Relaxed structures: R-3m Sr2NBr(10-14) on P-42m AgIn5Se8(001)

4 cells of Sr2NBr(10-14) on 4 of AgIn5Se8(001), with [04-4-1] along [010]; the film is strained by +4.7% and −4.2% in the plane and +0.1% along its normal. The learned potential PET-MAD placed the film on the substrate, for up to three pairs of terminations. DFT then relaxed up to 6 Å on each side of the interface, with the rest of the substrate held and the rest of the film rigid, and the same atoms of each slab alone.

The interface (8 Ag, 28 Br, 40 In, 28 N, 64 Se and 56 Sr atoms), relaxed in r2SCAN+rVV10:
224
Lattice="0 11.6184 0 -11.6184 0 0 0 0 56" pbc="T T F"
Ag -0.003 0.003 7.169
Ag -0.003 5.813 7.169
Se -7.252 1.457 7.307
Se -4.375 4.37 7.302
Se -7.252 7.266 7.307
Se -4.375 10.179 7.302
Se -1.731 1.735 7.366
Se -9.887 4.085 7.365
Se -1.731 7.544 7.366
Se -9.887 9.894 7.365
In -5.807 2.91 8.808
In -5.807 8.72 8.808
In -8.605 0.021 8.864
In -11.617 2.909 8.911
In -8.605 5.831 8.864
In -3.013 5.795 8.861
In -11.617 8.718 8.911
In -3.013 11.604 8.861
Se -10.284 1.287 10.54
Se -1.339 4.527 10.54
Se -10.284 7.096 10.54
Se -1.339 10.336 10.54
Se -4.516 1.35 10.561
Se -7.105 4.465 10.563
Se -4.516 7.16 10.561
Se -7.105 10.274 10.563
In -8.714 2.905 11.873
In -2.905 2.905 11.873
In -8.714 8.714 11.873
In -2.905 8.714 11.873
Se -7.115 1.306 13.18
Se -1.306 1.306 13.18
Se -10.313 4.504 13.18
Se -4.504 4.504 13.18
Se -7.115 7.115 13.18
Se -1.306 7.115 13.18
Se -10.313 10.313 13.18
Se -4.504 10.313 13.18
In -8.714 0 14.861
In -2.905 0 14.861
In -5.809 2.905 14.861
In 0 2.905 14.861
In -8.714 5.809 14.861
In -2.905 5.809 14.861
In -5.809 8.714 14.861
In 0 8.714 14.861
Se -10.017 1.601 16.376
Se -4.208 1.601 16.376
Se -7.41 4.208 16.376
Se -1.601 4.208 16.376
Se -10.017 7.41 16.376
Se -4.208 7.41 16.376
Se -7.41 10.017 16.376
Se -1.601 10.017 16.376
Ag -5.809 0 17.74
Ag 0 0 17.74
Ag -5.809 5.809 17.74
Ag 0 5.809 17.74
Se -7.41 1.601 19.103
Se -1.601 1.601 19.103
Se -10.017 4.208 19.103
Se -4.208 4.208 19.103
Se -7.41 7.41 19.103
Se -1.601 7.41 19.103
Se -10.017 10.017 19.103
Se -4.208 10.017 19.103
In -8.714 0 20.618
In -2.905 0 20.618
In -5.809 2.905 20.618
In 0 2.905 20.618
In -8.714 5.809 20.618
In -2.905 5.809 20.618
In -5.809 8.714 20.618
In 0 8.714 20.618
Se -10.313 1.306 22.299
Se -4.504 1.306 22.299
Se -7.115 4.504 22.299
Se -1.306 4.504 22.299
Se -10.313 7.115 22.299
Se -4.504 7.115 22.299
Se -7.115 10.313 22.299
Se -1.306 10.313 22.299
In -8.714 2.905 23.606
In -2.905 2.905 23.606
In -8.714 8.714 23.606
In -2.905 8.714 23.606
Se -10.325 4.466 24.899
Se -7.167 7.068 24.923
Se -10.347 10.279 24.93
Se -7.099 1.347 24.998
Se -1.362 1.29 24.979
Se -4.498 4.475 24.964
Se -1.31 7.199 25.002
Se -4.455 10.312 25.046
In -8.821 0.071 26.549
In -0.033 2.887 26.593
In -8.707 5.663 26.607
In -2.926 5.831 26.602
In -5.803 8.603 26.563
In -5.767 2.914 26.73
In -11.606 8.765 26.736
In -2.818 11.552 26.793
Se -7.657 9.819 27.985
Se -9.922 1.755 28.099
Se -1.474 4.364 28.084
Se -10.407 6.925 28.089
Se -4.12 7.519 28.121
Se -7.046 4.553 28.243
Se -4.139 1.617 28.337
Se -1.136 10.395 28.352
Ag -5.889 11.474 28.606
Ag -8.25 6.886 29.483
Sr -11.187 0.62 30.856
Sr -5.198 6.375 30.919
Sr -2.398 3.502 30.957
Br -7.835 0.99 31.138
Sr -8.279 9.541 31.149
Br -5.013 9.735 31.148
Br -10.762 3.895 31.21
Br -2.081 6.775 31.226
N -2.046 0.997 31.504
N -4.926 3.909 31.512
Sr -7.584 4.088 31.546
N -7.745 6.848 31.485
N -10.756 9.755 31.533
Sr -1.847 9.955 31.544
Sr -4.694 1.252 31.62
Sr -10.65 7.11 31.589
Sr -2.077 0.949 33.933
Sr -4.993 3.87 33.941
Sr -7.91 6.745 33.913
Sr -10.863 9.702 33.957
Br -10.537 1.22 34.107
Br -1.837 4.115 34.137
Br -4.757 7.037 34.109
N -4.769 1.195 34.195
N -7.669 4.113 34.161
N -10.57 7.01 34.16
Br -7.661 9.928 34.181
N -1.879 9.902 34.187
Sr -7.392 1.479 34.438
Sr -10.303 4.372 34.412
Sr -1.604 7.277 34.441
Sr -4.489 10.189 34.434
Sr -4.766 1.206 36.75
Sr -7.671 4.111 36.75
Sr -10.575 7.015 36.75
Sr -1.862 9.92 36.75
N -7.404 1.463 37.043
Br -1.597 1.461 37.04
N -10.309 4.367 37.043
Br -4.502 4.365 37.04
Br -7.407 7.27 37.04
N -1.595 7.272 37.043
Br -10.311 10.174 37.04
N -4.499 10.176 37.043
Sr -10.041 1.715 37.329
Sr -1.328 4.62 37.329
Sr -4.232 7.524 37.329
Sr -7.137 10.429 37.329
Sr -7.434 1.443 39.636
Sr -10.338 4.348 39.636
Sr -1.625 7.252 39.636
Sr -4.529 10.157 39.636
N -10.072 1.7 39.929
Br -4.265 1.698 39.926
Br -7.17 4.602 39.926
N -1.358 4.604 39.929
Br -10.074 7.507 39.926
N -4.262 7.509 39.929
N -7.167 10.413 39.929
Br -1.361 10.411 39.926
Sr -1.091 1.952 40.215
Sr -3.995 4.857 40.215
Sr -6.9 7.761 40.215
Sr -9.805 10.666 40.215
Sr -10.101 1.68 42.523
Sr -1.388 4.585 42.523
Sr -4.292 7.489 42.523
Sr -7.197 10.394 42.523
Br -6.933 1.934 42.813
N -1.121 1.937 42.816
Br -9.838 4.839 42.813
N -4.026 4.841 42.816
N -6.93 7.746 42.816
Br -1.124 7.744 42.813
Br -4.028 10.648 42.813
N -9.835 10.65 42.816
Sr -3.758 2.189 43.102
Sr -6.663 5.094 43.102
Sr -9.568 7.998 43.102
Sr -0.854 10.903 43.102
Sr -1.143 1.906 45.432
Sr -4.048 4.811 45.432
Sr -6.953 7.716 45.432
Sr -9.857 10.62 45.432
Br -9.611 2.154 45.695
N -3.773 2.186 45.686
N -6.678 5.09 45.686
Br -0.897 5.059 45.695
N -9.582 7.995 45.686
Br -3.801 7.964 45.695
Br -6.706 10.868 45.695
N -0.868 10.899 45.686
Sr -6.435 2.425 45.91
Sr -9.34 5.33 45.91
Sr -0.626 8.234 45.91
Sr -3.531 11.139 45.91
Sr -3.85 2.11 48.269
Sr -6.755 5.014 48.269
Sr -9.66 7.919 48.269
Sr -0.946 10.823 48.269
N -6.543 2.31 48.359
N -9.448 5.215 48.359
N -0.734 8.119 48.359
N -3.639 11.024 48.359
Br -0.684 2.367 48.794
Sr -9.043 2.712 48.783
Br -3.589 5.271 48.794
Sr -0.329 5.617 48.783
Br -6.494 8.176 48.794
Sr -3.234 8.521 48.783
Br -9.398 11.08 48.794
Sr -6.139 11.426 48.783

The strained slab of R-3m Sr2NBr(10-14) alone (28 Br, 28 N and 56 Sr atoms), relaxed in r2SCAN+rVV10:
112
Lattice="0 11.6184 0 -11.6184 0 0 0 0 32" pbc="T T F"
Br -7.88 0.975 7.116
Br -10.785 3.879 7.116
Br -2.071 6.784 7.115
Br -4.976 9.688 7.117
Sr -11.123 0.636 7.168
Sr -2.41 3.542 7.168
Sr -5.314 6.446 7.169
Sr -8.219 9.35 7.168
N -2.018 1.029 7.595
N -4.921 3.934 7.595
N -7.827 6.838 7.595
N -10.731 9.743 7.595
Sr -4.708 1.239 7.67
Sr -7.613 4.145 7.67
Sr -10.518 7.048 7.671
Sr -1.804 9.953 7.671
Sr -2.115 0.93 10.028
Sr -5.019 3.834 10.028
Sr -7.925 6.739 10.029
Sr -10.829 9.643 10.029
Br -10.556 1.202 10.213
N -4.785 1.166 10.242
N -7.69 4.07 10.242
Br -1.841 4.108 10.213
N -10.594 6.975 10.242
Br -4.746 7.012 10.214
Br -7.651 9.917 10.213
N -1.881 9.879 10.242
Sr -7.404 1.449 10.506
Sr -10.308 4.353 10.507
Sr -1.595 7.258 10.507
Sr -4.499 10.163 10.507
Sr -4.779 1.176 12.828
Sr -7.684 4.08 12.828
Sr -10.589 6.985 12.828
Sr -1.875 9.89 12.828
N -7.417 1.432 13.122
Br -1.611 1.43 13.118
N -10.322 4.337 13.122
Br -4.516 4.335 13.118
Br -7.42 7.239 13.118
N -1.608 7.242 13.122
Br -10.325 10.144 13.118
N -4.513 10.146 13.122
Sr -10.055 1.685 13.407
Sr -1.341 4.589 13.407
Sr -4.246 7.494 13.407
Sr -7.15 10.399 13.407
Sr -7.447 1.413 15.715
Sr -10.352 4.317 15.715
Sr -1.638 7.222 15.715
Sr -4.543 10.127 15.715
N -10.085 1.669 16.008
Br -4.279 1.667 16.005
Br -7.183 4.572 16.005
N -1.371 4.574 16.008
Br -10.088 7.476 16.005
N -4.276 7.479 16.008
N -7.18 10.383 16.008
Br -1.374 10.381 16.005
Sr -1.104 1.922 16.294
Sr -4.009 4.826 16.294
Sr -6.913 7.731 16.294
Sr -9.818 10.636 16.294
Sr -10.115 1.65 18.601
Sr -1.401 4.554 18.601
Sr -4.306 7.459 18.601
Sr -7.21 10.363 18.601
Br -6.946 1.904 18.891
N -1.134 1.906 18.895
Br -9.851 4.809 18.891
N -4.039 4.811 18.895
N -6.944 7.715 18.895
Br -1.137 7.713 18.891
N -9.848 10.62 18.895
Br -4.042 10.618 18.891
Sr -3.772 2.159 19.18
Sr -6.676 5.063 19.18
Sr -9.581 7.968 19.18
Sr -0.867 10.872 19.18
Sr -1.157 1.876 21.511
Sr -4.061 4.78 21.511
Sr -6.966 7.685 21.511
Sr -9.87 10.59 21.511
Br -9.624 2.124 21.773
N -3.786 2.155 21.765
Br -0.91 5.029 21.773
N -6.691 5.06 21.765
Br -3.815 7.933 21.773
N -9.596 7.965 21.765
Br -6.719 10.838 21.773
N -0.882 10.869 21.765
Sr -6.449 2.395 21.988
Sr -9.353 5.3 21.988
Sr -0.639 8.204 21.988
Sr -3.544 11.109 21.988
Sr -3.864 2.079 24.348
Sr -6.768 4.984 24.348
Sr -9.673 7.889 24.348
Sr -0.959 10.793 24.348
N -6.556 2.28 24.438
N -9.461 5.184 24.438
N -0.747 8.089 24.438
N -3.652 10.994 24.438
Br -0.698 2.336 24.873
Sr -9.057 2.682 24.862
Br -3.602 5.241 24.873
Sr -0.343 5.587 24.862
Br -6.507 8.145 24.873
Sr -3.247 8.491 24.862
Br -9.412 11.05 24.873
Sr -6.152 11.396 24.862
